Relaxed structures from a DFT study of an O vacancy near the interface of nitrided SiO2 on Si(001)

They can include metastable forms and reference structures, such as a clean host or a free molecule. Learned potentials proposed many of the starting structures, and made any amorphous part.

A reaction's end (H7N9O78Si169), relaxed in r2SCAN:
263
Lattice="12.1738 0 0 0 12.1738 0 0.1774 0.0424 29.7856" pbc="T T T"
O 0.742 5.758 0.134
O 4.873 9.845 0.161
O 7.222 2.584 0.314
Si 10.705 11.718 0.326
Si 1.627 0.28 0.37
Si 8.769 3.044 0.566
O 1.287 3.398 0.638
Si 4.032 5.372 0.556
Si 10.775 7.874 0.597
Si 6.37 10.367 0.602
Si 5.789 1.905 0.675
Si 8.494 6.988 0.723
Si 3.425 9.273 0.707
Si 0.07 6.326 1.561
Si 9.792 1.247 1.734
Si 1.411 2.198 1.748
Si 10.938 9.87 1.807
Si 4.849 3.651 1.905
Si 8.604 4.959 1.889
Si 3.751 7.284 1.868
Si 7.347 8.636 1.894
Si 6.102 0.025 2.008
Si 2.418 10.919 1.963
Si 11.64 1.827 3.103
Si 10.551 5.428 3.095
Si 1.834 6.744 3.12
Si 8.025 0.601 3.22
Si 6.73 4.308 3.198
Si 5.553 7.908 3.234
Si 9.159 9.271 3.243
Si 0.589 10.291 3.243
Si 3.072 2.957 3.252
Si 4.234 11.626 3.299
Si 9.842 7.312 4.446
Si 12.196 0.009 4.534
Si 7.365 2.456 4.534
Si 11.038 3.631 4.524
Si 2.414 4.868 4.484
Si 6.129 6.089 4.593
Si 1.236 8.491 4.583
Si 4.886 9.742 4.566
Si 3.684 1.228 4.688
Si 8.566 11.008 4.662
Si 5.556 1.838 5.949
Si 9.189 3.057 5.895
Si 0.644 4.26 5.913
Si 4.251 5.471 5.877
Si 8.005 6.697 5.862
Si 11.586 7.9 5.919
Si 3.07 9.116 5.923
Si 6.708 10.357 5.939
Si 1.821 0.602 5.958
Si 10.412 11.593 5.966
Si 7.345 8.5 7.247
Si 9.774 1.244 7.296
Si 1.235 2.449 7.295
Si 4.889 3.669 7.271
Si 8.572 4.884 7.262
Si 12.194 6.08 7.278
Si 3.664 7.281 7.272
Si 10.997 9.729 7.289
Si 2.453 10.934 7.287
Si 6.116 12.17 7.306
Si 7.946 0.601 8.648
Si 3.068 3.048 8.645
Si 6.718 4.29 8.62
Si 10.379 5.489 8.645
Si 1.845 6.684 8.647
Si 5.505 7.888 8.614
Si 9.151 9.109 8.623
Si 4.28 11.55 8.646
Si 11.59 1.845 8.661
Si 0.65 10.313 8.658
Si 3.658 1.206 9.985
Si 7.313 2.446 9.97
Si 10.991 3.68 10.007
Si 2.474 4.878 10.025
Si 6.105 6.096 10.018
Si 9.753 7.302 10.02
Si 1.234 8.487 10.036
Si 4.869 9.698 9.995
Si 8.526 10.914 9.98
Si 12.205 12.158 9.978
Si 5.474 1.84 11.325
Si 9.143 3.07 11.314
Si 6.693 10.305 11.346
Si 10.375 11.498 11.292
Si 1.85 0.577 11.357
Si 0.648 4.26 11.376
Si 4.286 5.517 11.414
Si 7.922 6.698 11.387
Si 11.572 7.896 11.399
Si 3.054 9.088 11.405
Si 9.764 1.182 12.544
Si 6.032 12.152 12.636
Si 1.28 2.414 12.701
Si 4.91 3.663 12.722
Si 8.516 4.854 12.732
Si 2.392 10.911 12.745
Si 12.192 6.065 12.756
Si 7.299 8.509 12.769
Si 10.96 9.733 12.753
Si 3.671 7.319 12.854
Si 7.916 0.628 13.838
Si 11.586 1.688 13.914
Si 3.099 3.068 14.082
Si 6.712 4.24 14.135
Si 10.359 5.398 14.078
Si 9.134 9.135 14.108
Si 4.225 11.534 14.051
Si 1.789 6.693 14.185
Si 5.524 7.937 14.233
Si 0.581 10.31 14.178
Si 7.347 2.327 15.348
Si 10.913 3.43 15.264
Si 8.494 11.102 15.289
Si 3.696 1.211 15.388
Si 9.778 7.243 15.4
Si 2.383 4.821 15.506
Si 12.146 12.176 15.488
Si 6.088 6.006 15.569
Si 1.169 8.509 15.608
Si 4.929 9.863 15.569
Si 5.698 1.267 16.621
Si 9.319 2.371 16.614
Si 0.597 3.728 16.604
Si 1.798 0.886 16.723
Si 7.903 6.956 16.736
Si 6.593 11.225 16.686
Si 10.085 12.156 16.659
Si 3.17 8.877 16.842
Si 4.083 5.78 16.857
Si 11.386 8.046 16.909
O 7.259 8.493 17.006
H 10.78 9.408 16.963
O 3.678 7.344 17.097
O 1.241 2.343 17.259
H 12.083 4.451 17.683
H 5.555 1.834 17.989
O 9.07 3.222 18.047
O 2.3 12.149 17.997
N 9.96 11.354 18.226
H 1.468 5.435 18.347
N 7.192 10.829 18.342
O 4.149 5.176 18.381
O 0.413 10.47 18.392
Si 7.068 9.125 18.506
N 3.01 9.497 18.479
Si 1.948 10.804 18.834
Si 8.45 6.72 19.022
O 5.594 8.768 19.023
Si 8.479 11.694 19.082
Si 11.191 10.611 19.205
O 8.226 1.128 19.264
Si 11.225 7.521 19.297
O 8.175 8.319 19.395
Si 8.453 2.729 19.469
O 7.191 5.895 19.593
Si 4.114 8.798 19.64
Si 1.052 5.452 19.746
N 9.994 6.243 19.664
O 6.992 3.333 19.884
Si 3.877 5.649 19.922
O 0.439 6.955 19.959
O 3.804 7.262 20.049
N 10.94 9.076 20.062
O 12.001 4.448 20.151
O 1.965 11.066 20.429
O 11.333 11.745 20.377
O 2.444 5.134 20.517
Si 6.646 4.759 20.587
Si 10.472 4.826 20.64
O 8.755 11.19 20.604
N 9.491 3.328 20.745
O 5.06 4.957 20.778
O 4.099 9.724 20.976
Si 10.084 11.711 21.413
Si 2.935 10.633 21.649
Si 10.739 9.061 21.798
O 7.454 5.005 21.974
O 9.836 0.937 22.079
O 10.616 5.347 22.19
Si 9.339 2.446 22.278
O 9.448 8.209 22.264
O 3.471 12.004 22.312
O 10.475 10.542 22.432
O 12.055 8.531 22.581
O 2.203 9.734 22.764
O 7.867 2.286 22.993
O 5.867 0.552 23.067
O 10.4 3.042 23.325
Si 7.109 5.652 23.416
Si 11.053 4.503 23.505
O 5.514 5.501 23.487
Si 4.333 0.358 23.559
O 0.485 4.412 23.589
O 7.464 7.225 23.574
Si 0.973 9.141 23.609
Si 8.763 8.193 23.742
Si 7.019 1.272 23.959
O 2.949 5.241 24.003
O 3.883 1.804 24.17
O 8.396 9.68 24.3
O 7.963 0.118 24.537
O 7.847 4.79 24.568
Si 4.419 5.437 24.643
O 1.434 7.931 24.575
O 0.401 10.31 24.556
Si 1.62 4.64 24.704
H 9.689 7.577 24.686
O 4.203 11.418 24.73
O 10.434 5.072 24.882
Si 8.749 11.028 25.144
O 10.31 11.461 25.096
O 6.225 1.991 25.222
Si 4.666 2.481 25.451
O 4.693 4.103 25.525
O 4.555 6.814 25.479
O 1.915 3.301 25.552
Si 9.054 4.664 25.643
Si 11.69 10.933 25.74
O 1.117 5.662 25.828
Si 0.914 7.233 25.94
O 5.404 9.405 25.883
Si 4.391 10.662 26.129
O 11.52 7.444 26.233
O 9.133 3.168 26.255
Si 5.305 7.876 26.449
O 0.379 12.071 26.488
O 3.009 10.001 26.683
O 8.358 10.796 26.694
O 6.781 7.357 26.775
N 3.804 2.053 26.907
O 8.803 5.684 26.851
O 11.303 9.888 26.903
Si 2.316 2.937 27.08
O 1.73 7.775 27.21
O 4.872 11.748 27.248
O 9.238 8.232 27.268
Si 10.841 8.416 27.326
O 10.823 1.5 27.497
Si 8.186 7.025 27.48
Si 9.425 2.284 27.59
O 1.183 2.023 27.742
O 4.332 7.966 27.747
Si 2.897 8.74 27.708
Si 12.268 0.851 27.768
N 8.253 1.073 27.844
H 7.289 1.378 27.788
Si 4.226 0.843 28.05
O 2.349 4.252 28.052
Si 8.449 11.57 28.114
O 9.546 3.325 28.846
O 11.371 8.097 28.805
O 9.873 11.333 28.881
O 2.962 0.407 28.972
O 5.364 1.466 29.016
O 7.948 6.791 29.047
O 7.304 10.876 29.026
H 5.116 5.612 29.179
O 2.58 9.192 29.214
N 0.225 0.102 29.345
Si 2.091 4.693 29.61

A reaction's end (H5N9O78Si169), relaxed in r2SCAN:
261
Lattice="12.1738 0 0 0 12.1738 0 0.1774 0.0424 29.7856" pbc="T T T"
O 0.752 5.767 0.139
O 4.863 9.86 0.168
O 7.219 2.593 0.303
Si 10.699 11.724 0.332
Si 1.616 0.289 0.372
Si 8.768 3.052 0.55
O 1.294 3.407 0.642
Si 4.037 5.387 0.561
Si 10.774 7.883 0.607
Si 6.363 10.376 0.605
Si 5.788 1.914 0.67
Si 8.497 6.989 0.727
Si 3.418 9.284 0.721
Si 0.081 6.342 1.566
Si 9.795 1.265 1.734
Si 1.413 2.211 1.754
Si 10.941 9.882 1.816
Si 4.858 3.666 1.908
Si 8.616 4.963 1.892
Si 3.758 7.298 1.88
Si 7.349 8.646 1.892
Si 6.107 0.04 2.01
Si 2.419 10.938 1.971
Si 11.642 1.852 3.107
Si 10.56 5.449 3.101
Si 1.841 6.766 3.132
Si 8.028 0.627 3.224
Si 6.739 4.332 3.206
Si 5.56 7.93 3.246
Si 9.159 9.292 3.248
Si 3.079 2.978 3.257
Si 0.592 10.313 3.254
Si 4.24 11.649 3.306
Si 0.029 0.038 4.54
Si 7.377 2.485 4.545
Si 11.053 3.659 4.533
Si 2.43 4.894 4.494
Si 9.852 7.339 4.456
Si 6.148 6.119 4.608
Si 1.248 8.517 4.597
Si 4.896 9.77 4.579
Si 3.698 1.255 4.697
Si 8.573 11.036 4.667
Si 9.203 3.096 5.903
Si 0.659 4.293 5.923
Si 4.268 5.503 5.892
Si 8.022 6.739 5.885
Si 11.596 7.934 5.932
Si 3.083 9.148 5.94
Si 1.831 0.635 5.963
Si 5.569 1.873 5.961
Si 6.718 10.394 5.954
Si 10.421 11.628 5.973
Si 6.131 0.038 7.324
Si 9.794 1.286 7.302
Si 1.256 2.485 7.303
Si 4.912 3.706 7.29
Si 8.596 4.924 7.279
Si 12.215 6.117 7.291
Si 3.687 7.316 7.291
Si 7.37 8.552 7.275
Si 11.012 9.771 7.302
Si 2.462 10.973 7.299
Si 6.745 4.331 8.639
Si 5.53 7.931 8.637
Si 7.969 0.654 8.657
Si 11.612 1.89 8.668
Si 3.085 3.09 8.659
Si 10.403 5.535 8.665
Si 1.863 6.727 8.664
Si 9.177 9.177 8.66
Si 0.659 10.36 8.677
Si 4.285 11.6 8.656
Si 12.227 0.041 9.999
Si 3.67 1.255 10.007
Si 7.349 2.491 9.992
Si 11.024 3.723 10.022
Si 2.495 4.921 10.041
Si 6.143 6.138 10.042
Si 9.782 7.356 10.038
Si 4.884 9.754 10
Si 8.573 11.004 10.021
Si 1.25 8.535 10.053
Si 5.5 1.886 11.329
Si 9.188 3.112 11.339
Si 6.712 10.38 11.334
Si 1.858 0.639 11.389
Si 0.673 4.309 11.403
Si 4.312 5.562 11.424
Si 7.969 6.739 11.416
Si 11.591 7.957 11.429
Si 3.07 9.148 11.414
Si 10.419 11.613 11.366
Si 6.065 0.038 12.651
Si 9.842 1.305 12.671
Si 4.941 3.704 12.725
Si 7.322 8.588 12.735
Si 1.298 2.476 12.753
Si 8.589 4.884 12.762
Si 12.206 6.114 12.779
Si 3.69 7.374 12.848
Si 10.99 9.813 12.778
Si 2.414 10.972 12.765
Si 7.946 0.684 13.867
Si 11.651 1.883 14.114
Si 3.14 3.104 14.097
Si 6.763 4.261 14.111
Si 9.131 9.222 14.087
Si 4.253 11.596 14.063
Si 10.414 5.43 14.158
Si 1.807 6.751 14.181
Si 5.556 8.014 14.189
Si 0.605 10.402 14.213
Si 9.746 7.322 15.341
Si 8.512 11.156 15.321
Si 3.741 1.259 15.426
Si 7.401 2.379 15.374
Si 2.451 4.883 15.483
Si 6.163 6.076 15.457
Si 12.187 0.092 15.57
Si 11.076 3.638 15.608
Si 1.167 8.561 15.601
Si 4.945 9.909 15.56
Si 5.754 1.299 16.653
Si 9.357 2.433 16.689
Si 4.196 5.852 16.699
Si 7.91 6.979 16.711
Si 6.606 11.23 16.719
Si 10.105 12.186 16.714
Si 1.861 0.954 16.805
Si 11.327 8.13 16.824
Si 3.178 8.908 16.812
H 10.757 9.502 16.891
Si 0.869 3.956 16.995
O 3.719 7.382 17.03
O 7.224 8.488 17.018
O 1.402 2.423 17.397
H 5.588 1.861 18.019
O 2.333 12.155 18.046
O 8.964 3.213 18.121
O 4.352 5.194 18.187
N 9.954 11.318 18.252
O 0.421 10.467 18.37
N 7.166 10.782 18.378
Si 7.022 9.076 18.532
N 3.007 9.485 18.46
Si 1.953 10.789 18.837
Si 8.395 6.655 19.002
Si 11.182 7.412 19.125
O 5.557 8.683 19.053
Si 8.466 11.633 19.111
Si 0.838 5.031 19.184
Si 11.203 10.535 19.196
O 8.181 1.06 19.301
O 0.437 6.623 19.322
O 8.126 8.248 19.412
Si 8.347 2.664 19.518
O 7.141 5.796 19.532
N 9.948 6.165 19.612
Si 4.052 8.702 19.618
Si 3.802 5.561 19.674
O 2.326 4.89 19.846
O 6.876 3.247 19.917
O 3.66 7.157 19.937
O 11.855 4.24 20.03
N 11.015 8.941 20.022
O 1.952 11.003 20.438
O 11.343 11.648 20.389
Si 6.518 4.707 20.543
Si 10.397 4.731 20.595
O 8.762 11.105 20.622
O 4.914 4.904 20.665
N 9.393 3.258 20.777
O 4.036 9.583 20.986
Si 10.095 11.622 21.427
Si 2.919 10.552 21.655
Si 10.769 8.949 21.765
O 7.317 4.978 21.932
O 9.836 0.851 22.093
O 10.618 5.274 22.126
O 9.462 8.126 22.242
Si 9.322 2.362 22.292
O 3.485 11.921 22.299
O 10.504 10.43 22.412
O 12.078 8.425 22.571
O 2.181 9.693 22.793
O 7.859 2.215 23.019
O 5.849 0.496 23.074
O 10.398 2.982 23.31
Si 7.042 5.636 23.381
Si 11.026 4.456 23.469
O 5.444 5.54 23.473
O 7.45 7.197 23.538
Si 4.314 0.302 23.557
O 0.454 4.387 23.597
Si 0.955 9.077 23.623
Si 8.763 8.143 23.718
Si 6.994 1.213 23.975
O 2.9 5.244 24.022
O 3.858 1.754 24.155
O 8.407 9.631 24.29
O 7.784 4.759 24.526
O 7.925 0.053 24.557
Si 4.377 5.426 24.649
O 1.431 7.888 24.605
O 0.36 10.244 24.559
Si 1.58 4.622 24.72
H 9.673 7.52 24.673
O 4.169 11.381 24.743
O 10.37 5.051 24.82
Si 8.74 10.978 25.145
O 10.295 11.437 25.078
O 6.196 1.944 25.226
Si 4.637 2.445 25.433
O 4.675 4.067 25.483
O 4.521 6.775 25.528
O 1.901 3.281 25.553
Si 9 4.642 25.598
Si 11.668 10.907 25.735
O 1.066 5.625 25.857
O 5.371 9.376 25.902
Si 0.894 7.201 25.969
Si 4.362 10.636 26.147
O 9.099 3.152 26.229
O 11.5 7.433 26.243
Si 5.273 7.851 26.48
O 0.359 12.049 26.479
O 2.979 9.979 26.706
O 8.367 10.757 26.702
O 8.758 5.665 26.806
O 6.751 7.341 26.808
N 3.788 2.036 26.9
O 11.268 9.88 26.911
Si 2.305 2.924 27.081
O 1.711 7.742 27.241
O 9.219 8.204 27.267
Si 10.817 8.405 27.332
O 4.849 11.73 27.256
O 10.809 1.492 27.476
Si 8.169 6.997 27.478
Si 9.408 2.275 27.567
O 1.167 2.011 27.735
Si 2.87 8.721 27.737
Si 12.252 0.838 27.756
N 8.241 1.057 27.823
H 7.276 1.356 27.757
O 4.306 7.952 27.781
Si 4.216 0.836 28.052
O 2.349 4.239 28.055
Si 8.444 11.557 28.11
O 9.534 3.318 28.822
O 11.354 8.098 28.811
O 9.862 11.337 28.892
O 2.951 0.41 28.976
O 5.352 1.469 29.015
O 7.968 6.751 29.05
O 7.293 10.875 29.022
H 5.125 5.628 29.187
O 2.559 9.187 29.24
N 0.215 0.103 29.342
Si 2.098 4.699 29.609

A reaction's end (H7N9O78Si169), relaxed in HSE06:
263
Lattice="12.1738 0 0 0 12.1738 0 0.1774 0.0424 29.7856" pbc="T T T"
O 0.743 5.75 0.169
O 4.874 9.844 0.187
O 7.219 2.585 0.332
Si 10.7 11.734 0.343
Si 1.611 0.294 0.381
Si 8.765 3.049 0.567
Si 4.026 5.38 0.585
Si 10.774 7.883 0.627
Si 6.368 10.373 0.622
Si 5.784 1.911 0.683
O 1.293 3.397 0.667
Si 8.505 6.981 0.745
Si 3.427 9.274 0.731
Si 0.077 6.34 1.586
Si 9.796 1.267 1.751
Si 1.412 2.203 1.777
Si 10.941 9.887 1.825
Si 4.86 3.662 1.924
Si 8.617 4.958 1.912
Si 3.758 7.293 1.899
Si 7.353 8.641 1.902
Si 6.105 0.037 2.023
Si 2.421 10.934 1.971
Si 11.641 1.85 3.124
Si 10.562 5.448 3.113
Si 1.84 6.766 3.147
Si 8.029 0.624 3.234
Si 6.74 4.329 3.22
Si 3.083 2.973 3.272
Si 5.564 7.926 3.256
Si 9.162 9.292 3.254
Si 0.596 10.312 3.26
Si 4.237 11.647 3.313
Si 0.035 0.035 4.547
Si 11.059 3.659 4.544
Si 2.435 4.892 4.502
Si 9.857 7.34 4.459
Si 7.381 2.482 4.553
Si 6.153 6.117 4.617
Si 1.252 8.519 4.605
Si 4.9 9.768 4.583
Si 3.702 1.25 4.707
Si 8.577 11.034 4.674
Si 9.208 3.096 5.907
Si 0.666 4.292 5.929
Si 4.273 5.502 5.896
Si 8.029 6.74 5.887
Si 11.6 7.935 5.935
Si 3.088 9.147 5.944
Si 1.836 0.632 5.969
Si 5.575 1.871 5.967
Si 6.721 10.393 5.957
Si 10.426 11.626 5.976
Si 6.139 0.037 7.326
Si 9.802 1.286 7.301
Si 1.265 2.484 7.305
Si 4.919 3.706 7.29
Si 8.604 4.926 7.279
Si 0.049 6.118 7.291
Si 3.695 7.315 7.293
Si 7.377 8.552 7.275
Si 11.02 9.771 7.304
Si 2.47 10.971 7.301
Si 6.753 4.334 8.635
Si 5.539 7.93 8.635
Si 7.979 0.655 8.655
Si 11.621 1.889 8.665
Si 3.093 3.091 8.658
Si 10.413 5.535 8.661
Si 1.871 6.726 8.663
Si 9.185 9.177 8.656
Si 0.668 10.359 8.676
Si 4.293 11.598 8.656
Si 0.065 0.042 9.993
Si 3.68 1.256 10
Si 7.362 2.496 9.983
Si 11.039 3.724 10.015
Si 2.505 4.922 10.039
Si 6.152 6.138 10.039
Si 9.792 7.356 10.031
Si 1.259 8.533 10.049
Si 4.895 9.753 9.996
Si 8.585 11.005 10.015
Si 5.513 1.891 11.315
Si 9.203 3.113 11.326
Si 6.726 10.38 11.324
Si 1.869 0.644 11.381
Si 0.683 4.312 11.399
Si 4.321 5.565 11.419
Si 7.982 6.738 11.407
Si 11.601 7.955 11.42
Si 3.08 9.148 11.407
Si 10.432 11.611 11.357
Si 6.083 0.044 12.63
Si 9.857 1.305 12.655
Si 1.312 2.48 12.747
Si 4.954 3.704 12.712
Si 8.609 4.883 12.748
Si 7.338 8.588 12.722
Si 2.428 10.977 12.748
Si 12.212 6.116 12.774
Si 3.699 7.376 12.843
Si 11.007 9.811 12.766
Si 7.965 0.68 13.849
Si 4.271 11.613 14.032
Si 11.66 1.883 14.099
Si 3.155 3.11 14.09
Si 6.787 4.25 14.085
Si 9.152 9.216 14.075
Si 10.424 5.43 14.158
Si 1.81 6.756 14.174
Si 5.573 8.015 14.171
Si 0.623 10.403 14.194
Si 9.762 7.326 15.345
Si 8.537 11.154 15.299
Si 3.751 1.259 15.411
Si 7.416 2.37 15.353
Si 6.191 6.064 15.419
Si 12.197 0.091 15.546
Si 2.461 4.887 15.477
Si 4.973 9.931 15.516
Si 11.084 3.628 15.596
Si 1.181 8.576 15.594
Si 5.771 1.287 16.623
Si 9.366 2.42 16.675
Si 4.231 5.878 16.664
Si 7.911 6.98 16.697
Si 6.632 11.225 16.686
Si 10.121 12.184 16.698
Si 1.866 0.942 16.784
Si 11.34 8.134 16.833
Si 3.23 8.931 16.778
O 3.913 7.457 16.943
H 10.739 9.492 16.919
Si 0.871 3.936 16.993
O 7.2 8.473 17.009
H 1.741 6.48 17.209
O 1.404 2.405 17.38
H 1.623 6.938 17.787
H 5.606 1.848 17.989
O 2.328 12.132 18.015
O 8.969 3.194 18.107
O 4.318 5.216 18.153
N 9.967 11.326 18.237
N 7.184 10.775 18.342
N 3.019 9.475 18.436
O 0.423 10.437 18.377
Si 7.021 9.074 18.518
Si 1.957 10.774 18.82
Si 8.375 6.642 18.985
O 5.567 8.71 19.08
Si 8.473 11.633 19.083
Si 0.805 5.003 19.204
Si 11.15 7.393 19.152
Si 11.198 10.52 19.189
O 8.171 1.055 19.277
O 0.367 6.58 19.445
O 8.12 8.235 19.388
Si 8.336 2.656 19.5
O 7.117 5.79 19.512
Si 3.782 5.557 19.646
N 9.916 6.145 19.608
Si 4.054 8.701 19.608
O 2.308 4.886 19.835
O 6.865 3.244 19.888
O 3.649 7.154 19.899
O 11.819 4.186 20.015
N 10.986 8.933 20.022
O 1.969 11.004 20.417
O 11.346 11.628 20.383
Si 6.499 4.699 20.519
Si 10.377 4.71 20.588
O 4.895 4.892 20.627
O 8.762 11.107 20.592
N 9.364 3.25 20.771
O 4.012 9.557 20.988
Si 10.089 11.619 21.404
Si 2.907 10.542 21.649
Si 10.744 8.954 21.765
O 7.283 4.971 21.914
O 9.832 0.849 22.061
O 10.62 5.25 22.115
O 9.443 8.132 22.25
Si 9.309 2.35 22.281
O 3.479 11.9 22.305
O 10.474 10.434 22.402
O 12.051 8.441 22.573
O 2.149 9.696 22.782
O 7.855 2.188 23.017
O 5.834 0.485 23.074
O 10.39 2.966 23.294
Si 7.023 5.63 23.365
Si 11.017 4.438 23.462
O 5.427 5.54 23.462
O 7.435 7.188 23.523
Si 4.304 0.282 23.564
O 0.443 4.373 23.613
Si 0.928 9.09 23.622
Si 8.741 8.138 23.721
Si 6.98 1.198 23.973
O 2.888 5.254 24.031
O 3.842 1.728 24.166
O 8.384 9.619 24.308
O 7.769 4.756 24.509
O 7.901 0.037 24.564
Si 4.371 5.422 24.645
O 1.394 7.902 24.609
O 0.344 10.26 24.559
Si 1.571 4.628 24.727
H 9.649 7.511 24.673
O 4.171 11.362 24.75
O 10.346 5.034 24.803
O 10.271 11.42 25.085
O 6.18 1.934 25.216
Si 8.718 10.967 25.159
Si 4.625 2.435 25.429
O 4.668 4.055 25.461
O 4.54 6.761 25.532
O 1.906 3.297 25.567
Si 8.978 4.641 25.588
Si 11.646 10.902 25.742
O 1.058 5.636 25.856
O 5.36 9.369 25.926
Si 0.875 7.209 25.973
O 9.083 3.163 26.244
Si 4.355 10.632 26.162
O 11.484 7.42 26.264
Si 5.265 7.843 26.494
O 0.324 12.046 26.493
O 2.977 9.979 26.724
O 8.355 10.765 26.72
O 8.732 5.672 26.786
N 3.788 2.045 26.908
O 6.737 7.348 26.854
O 11.258 9.866 26.909
Si 2.303 2.928 27.092
O 1.692 7.758 27.239
O 9.21 8.197 27.282
Si 10.806 8.398 27.348
O 4.83 11.738 27.263
O 10.809 1.52 27.49
Si 8.163 6.99 27.493
Si 9.402 2.288 27.58
O 1.167 2.002 27.725
Si 2.86 8.717 27.744
Si 12.24 0.844 27.765
N 8.241 1.064 27.834
H 7.277 1.361 27.76
O 4.283 7.931 27.781
Si 4.21 0.845 28.062
O 2.339 4.228 28.081
Si 8.444 11.567 28.126
O 9.521 3.322 28.84
O 11.337 8.102 28.829
O 9.863 11.356 28.904
O 2.949 0.432 28.993
O 5.347 1.474 29.027
O 7.304 10.886 29.05
O 7.995 6.726 29.064
H 5.108 5.627 29.21
O 2.568 9.175 29.251
N 0.211 0.118 29.353
Si 2.088 4.688 29.634
